Relaxed structures from a DFT study of the aqueous equilibrium [RhCl5(H2O)]²⁻ + Cl⁻ ⇌ [RhCl6]³⁻ + H2O

They can include metastable forms and fragments. Learned potentials proposed many of the starting structures.

A dissolved species (6 Cl and 1 Rh atoms, charge -3, singlet), relaxed in B3LYP-D4 in a continuum of water:
7
pbc="F F F"
Rh 0 0 0
Cl 0.815 -2.072 0.938
Cl -0.097 0.966 2.213
Cl -2.272 -0.784 0.242
Cl -0.815 2.072 -0.938
Cl 2.272 0.784 -0.242
Cl 0.097 -0.966 -2.213

A dissolved species with 12 outer waters (6 Cl, 24 H, 12 O and 1 Rh atoms, charge -3, singlet), relaxed in B3LYP-D4 in a continuum of water:
43
pbc="F F F"
Rh -0.334 0.754 0.238
Cl 0.931 -1.034 1.234
Cl -0.864 1.534 2.427
Cl -2.363 -0.56 0.241
Cl -1.548 2.591 -0.708
Cl 1.663 2.065 0.254
Cl 0.191 0.023 -2.011
O 0.247 3.675 -3.149
H -0.335 3.194 -2.526
H 1.075 3.147 -3.155
O 3.865 4.76 -1.994
H 3.67 3.876 -2.362
H 3.017 4.998 -1.559
O 2.093 -2.454 -1.358
H 1.946 -2.16 -0.435
H 1.622 -1.748 -1.846
O -1.309 -1.117 4.19
H -1.748 -1.781 3.607
H -1.129 -0.355 3.598
O 1.095 -2.245 4.914
H 0.926 -2.664 5.77
H 0.229 -1.837 4.661
O -2.513 -2.892 2.41
H -2.576 -2.173 1.748
H -1.76 -3.432 2.068
O -0.018 -4.338 -1.369
H -0.725 -3.743 -1.71
H 0.787 -3.773 -1.414
O -0.213 -4.021 1.383
H 0.16 -3.115 1.403
H -0.219 -4.235 0.418
O 1.263 5.082 -0.899
H 0.851 4.79 -1.743
H 1.273 4.254 -0.378
O 2.669 2.279 -2.753
H 2.35 2.007 -1.864
H 2.812 1.449 -3.234
O -1.837 -2.421 -2.291
H -1.168 -1.719 -2.441
H -2.269 -2.09 -1.479
O -4.294 1.965 0.841
H -3.967 1.046 0.865
H -3.545 2.417 0.406

A dissolved species with 12 outer waters (6 Cl, 24 H, 12 O and 1 Rh atoms, charge -3, singlet), relaxed in B3LYP-D4 in a continuum of water:
43
pbc="F F F"
Rh -0.128 -0.512 -0.777
Cl 0.131 -2.244 0.886
Cl -0.615 1.137 0.889
Cl -2.459 -1.013 -0.922
Cl -0.443 1.151 -2.466
Cl 2.228 -0.035 -0.537
Cl 0.336 -2.092 -2.533
O -3.57 -0.65 2.096
H -2.846 -0.964 2.688
H -3.182 -0.7 1.198
O 0.417 0.484 3.844
H 0.077 0.8 2.981
H 1.225 -0.011 3.578
O 3.086 2.888 -1.477
H 2.918 2.002 -1.094
H 2.845 2.748 -2.421
O -1.441 -1.608 3.606
H -1.017 -1.946 2.791
H -0.847 -0.862 3.856
O 1.037 3.822 0.18
H 1.766 3.581 -0.437
H 0.638 2.962 0.425
O 0.059 -4.86 -1.015
H 0.195 -4.432 -0.15
H 0.224 -4.113 -1.629
O -2.727 -4.234 -0.987
H -2.623 -3.262 -0.952
H -1.803 -4.563 -1.008
O -1.083 4.22 -1.599
H -0.338 4.246 -0.956
H -1.074 3.285 -1.881
O -3.998 1.991 2.727
H -3.855 1.039 2.497
H -4.826 1.999 3.228
O 2.486 -0.988 2.626
H 1.809 -1.504 2.138
H 2.811 -0.383 1.937
O 3.068 -0.665 -3.546
H 3.097 -0.471 -2.587
H 2.227 -1.159 -3.608
O 2.217 1.994 -4.005
H 2.631 1.101 -3.988
H 1.345 1.819 -3.593
